Relaxed structures: InAs/In0.625Ga0.375As0.5Sb0.5 on InAs(110)

Each layer is strained to the substrate's lattice, and an alloy is one quasirandom cell.

Bulk In0.625Ga0.375As0.5Sb0.5, strained in its (110) plane (8 As, 6 Ga, 10 In and 8 Sb atoms), relaxed in r2SCAN+rVV10:
32
Lattice="8.6069 0 0 0 12.172 0 0 0 8.7519" pbc="T T T"
Sb 6.573 4.479 1.018
In 8.546 0.171 1.085
Sb 2.011 4.391 1.127
In 4.268 6.025 1.063
Sb 2.232 10.78 1.11
As 6.395 10.848 1.143
Ga 4.391 0.099 1.196
Ga 0.005 6.106 1.21
As 4.24 1.49 3.219
As 8.55 7.541 3.216
Ga 2.132 2.819 3.277
Sb 4.331 7.613 3.335
In 6.559 9.275 3.271
As 0.066 1.466 3.398
In 6.472 2.926 3.352
In 2.017 9.145 3.364
Sb 2.142 4.323 5.444
In 8.539 6.032 5.394
As 2 10.795 5.421
As 6.595 10.818 5.436
In 4.286 12.159 5.395
Ga 0.005 0.088 5.461
As 6.514 4.377 5.535
In 4.418 5.897 5.499
As 8.578 1.517 7.532
In 2.11 9.279 7.537
Ga 6.591 3.001 7.561
Sb 4.336 7.677 7.599
Sb 4.33 1.567 7.736
Ga 2.013 2.911 7.664
In 6.494 9.405 7.68
Sb 8.577 7.561 7.754

A superlattice of the two layers (48 As, 12 Ga, 52 In and 16 Sb atoms), relaxed in r2SCAN:
128
Lattice="8.6069 0 0 0 12.172 0 0 0 34.7177" pbc="T T T"
In 8.605 0.069 1.046
As 2.133 4.416 0.98
As 6.484 4.414 0.978
In 4.312 5.936 1.092
In 0.002 5.963 1.114
As 2.135 10.702 1.118
As 6.484 10.688 1.111
In 4.317 12.161 1.161
As 0.007 1.498 3.247
In 2.156 3.003 3.218
In 6.46 2.993 3.209
As 0.008 7.525 3.233
As 4.304 7.515 3.21
In 6.462 9.048 3.185
In 2.154 9.061 3.187
As 4.306 1.494 3.306
As 2.159 4.528 5.371
As 6.457 4.529 5.355
In 0.004 6.044 5.415
In 4.308 6.052 5.396
As 2.158 10.573 5.354
As 6.457 10.568 5.356
In 0.003 12.092 5.358
In 4.309 12.1 5.419
As 0.002 1.457 7.505
In 2.153 2.983 7.512
In 6.46 2.986 7.494
As 4.308 7.568 7.54
In 2.152 9.079 7.522
In 6.461 9.086 7.538
As 4.308 1.461 7.562
As 0.002 7.558 7.57
As 2.154 4.503 9.672
As 6.458 4.505 9.651
In 0.002 6.028 9.722
In 4.306 6.024 9.67
As 2.151 10.61 9.664
As 6.461 10.606 9.695
In 0.002 12.133 9.675
In 4.306 12.128 9.729
As 0.003 1.477 11.83
In 2.153 3.003 11.839
In 6.457 2.99 11.802
As 4.302 7.561 11.804
In 2.148 9.076 11.799
In 6.461 9.07 11.841
As 4.303 1.471 11.893
As 0.004 7.543 11.89
As 6.45 4.529 13.937
As 2.147 10.603 13.938
As 2.158 4.532 13.993
In 4.311 6.051 13.954
As 6.458 10.588 13.999
In 8.601 12.108 13.97
In 8.599 6.047 14.079
In 4.308 12.114 14.055
As 8.594 1.491 16.088
In 2.151 2.973 16.115
In 6.453 2.993 16.059
As 4.314 7.609 16.07
In 2.141 9.072 16.067
As 4.318 1.449 16.237
In 6.451 9.155 16.214
As 8.589 7.567 16.271
Ga 4.37 0.105 18.316
In 8.536 0.113 18.328
Sb 6.553 4.626 18.329
In 4.265 6.174 18.252
Sb 2.235 10.739 18.299
As 6.364 10.807 18.312
Sb 2.028 4.54 18.433
Ga 0.006 6.239 18.354
As 4.238 1.518 20.352
As 8.544 7.627 20.405
Ga 2.129 2.855 20.49
In 6.549 9.355 20.515
As 0.059 1.491 20.596
In 6.465 2.969 20.579
Sb 4.326 7.701 20.566
In 2.011 9.217 20.625
In 4.283 0.062 22.57
In 8.531 6.069 22.552
Ga 0.003 0.163 22.693
Sb 2.133 4.354 22.66
In 4.412 5.928 22.69
As 1.998 10.873 22.667
As 6.592 10.899 22.663
As 6.511 4.41 22.768
As 8.577 1.58 24.769
Ga 6.586 3.057 24.812
Sb 4.329 7.708 24.805
In 2.111 9.326 24.766
Sb 4.325 1.623 24.927
Ga 2.012 2.972 24.895
Sb 8.573 7.605 24.912
In 6.484 9.444 24.877
Sb 6.572 4.534 27.02
Ga 4.387 0.138 27.123
In 8.541 0.207 27.059
Sb 2.012 4.453 27.102
In 4.271 6.087 27.051
Ga 0.006 6.166 27.126
Sb 2.229 10.816 27.103
As 6.388 10.886 27.09
As 4.241 1.539 29.136
As 8.554 7.606 29.123
Ga 2.13 2.855 29.236
In 6.557 9.332 29.227
Sb 4.336 7.66 29.34
As 0.063 1.508 29.371
In 6.468 2.976 29.361
In 2.022 9.198 29.38
In 4.282 0.043 31.303
In 8.541 6.059 31.257
Sb 2.134 4.356 31.403
As 6.595 10.887 31.382
Ga 0.018 0.155 31.452
In 4.406 5.935 31.508
As 2.009 10.842 31.452
As 6.516 4.417 31.56
Sb 4.32 1.633 33.615
As 8.598 1.569 33.55
Ga 6.58 3.055 33.623
Sb 8.597 7.603 33.571
Sb 4.321 7.683 33.643
In 2.12 9.343 33.602
In 6.495 9.386 33.557
Ga 2.034 2.996 33.667
